Relaxed surfaces of TmPr4Pb3Ge (Cmc21)

Miller indices refer to the conventional cell with roughly a = 16.0 Å, b = 8.3 Å, c = 8.3 Å. A slab's termination, or an adsorbate's site, needn't be the most stable one. Unless it was free, the lattice is the bulk crystal's, which may come from another functional.

A (100) slab (4 Ge, 12 Pb, 16 Pr and 4 Tm atoms), relaxed in r2SCAN:
36
Lattice="8.3333 0 0 0 8.3453 0 0 0 30.0455" pbc="T T F"
Pb 6.236 0.061 7.837
Pb 2.098 4.233 7.837
Pr 3.446 1.441 8.812
Pr 4.887 5.614 8.812
Pr 7.752 2.73 8.936
Pr 0.582 6.903 8.936
Ge 0.926 1.185 11.035
Pb 5.128 3.065 11
Tm 1.991 4.154 11.021
Ge 7.407 5.358 11.035
Pb 3.206 7.238 11
Tm 6.342 8.327 11.021
Pr 3.435 1.402 13.181
Pr 7.726 2.778 13.151
Pr 4.898 5.574 13.181
Pr 0.607 6.951 13.151
Pb 6.213 0.037 14.278
Pb 2.12 4.21 14.278
Pb 2.046 0.037 15.768
Pb 6.287 4.21 15.768
Pr 7.602 1.402 16.864
Pr 3.559 2.778 16.895
Pr 0.732 5.574 16.864
Pr 4.774 6.951 16.895
Ge 5.093 1.185 19.01
Pb 0.961 3.065 19.045
Tm 6.158 4.154 19.025
Ge 3.241 5.358 19.01
Pb 7.372 7.238 19.045
Tm 2.175 8.327 19.025
Pr 3.585 2.73 21.109
Pr 4.748 6.903 21.109
Pr 7.613 1.441 21.233
Pr 0.721 5.614 21.233
Pb 2.069 0.061 22.209
Pb 6.264 4.233 22.209
